Relaxed point defects in Zn2GeTe4 (I-4)

Each is one defect in a periodic cell, named by the atoms that it adds and removes. Nearby atoms may have rearranged, and its site needn't be the most stable one. Unless it was free, the lattice is the bulk crystal's, which may come from another functional.

One Te vacancy (Ge9Te35Zn18), relaxed in r2SCAN+rVV10:
62
Lattice="0 0 11.8699 8.8631 8.8631 -5.9349 -8.8631 8.8631 5.9349" pbc="T T T"
Te 7.245 7.513 -4.293
Te 4.505 7.54 -1.6
Te 7.344 10.111 -1.503
Zn -0.018 0.03 0.033
Ge 2.923 2.986 0.038
Zn 5.961 5.991 0.025
Ge 2.949 8.88 0.003
Zn -0.004 11.83 0.019
Zn 5.923 11.76 -0.035
Ge 2.94 14.75 0.025
Te -1.624 4.514 1.588
Te 4.299 4.563 1.59
Te 1.603 7.296 1.58
Te -1.622 10.438 1.624
Te 4.27 10.441 1.61
Te 1.582 13.227 1.634
Zn 5.895 8.822 2.928
Zn -0.104 2.867 2.99
Zn 0.005 8.855 2.975
Zn 0.004 14.83 3.04
Te 1.474 4.587 4.28
Te -1.574 7.242 4.335
Te 1.553 10.486 4.344
Te 4.328 13.158 4.331
Te -4.356 4.562 4.355
Te 4.32 7.247 4.354
Te -4.323 10.548 4.357
Te -1.578 13.177 4.356
Zn 3.274 3.33 5.625
Ge 5.94 5.969 5.942
Zn -2.942 8.855 5.943
Zn 2.953 8.881 5.946
Ge -0.015 11.829 5.942
Ge 5.896 11.823 5.922
Zn 2.868 14.791 5.862
Ge -0.021 5.917 5.962
Ge 0.281 0.344 6.253
Te -1.291 4.269 7.529
Te -4.539 7.451 7.527
Te 1.32 7.491 7.542
Te -1.351 10.257 7.543
Te 4.575 10.255 7.535
Te 1.327 13.389 7.535
Te -1.302 16.242 7.501
Te -7.24 10.244 7.564
Zn -2.925 5.852 8.889
Zn 2.911 5.933 8.943
Zn -2.968 11.843 8.883
Zn 2.946 11.82 8.894
Te 1.361 4.255 10.248
Te -1.417 1.583 10.268
Te -1.407 7.527 10.269
Te -7.372 7.592 10.347
Te -4.549 10.198 10.269
Te 1.375 10.215 10.281
Te -1.394 13.431 10.29
Te 1.325 16.089 10.286
Zn -0.01 5.891 11.855
Ge -2.946 8.884 11.885
Te -4.332 7.288 13.42
Te -4.278 13.26 13.498
Zn -5.641 8.621 15.205
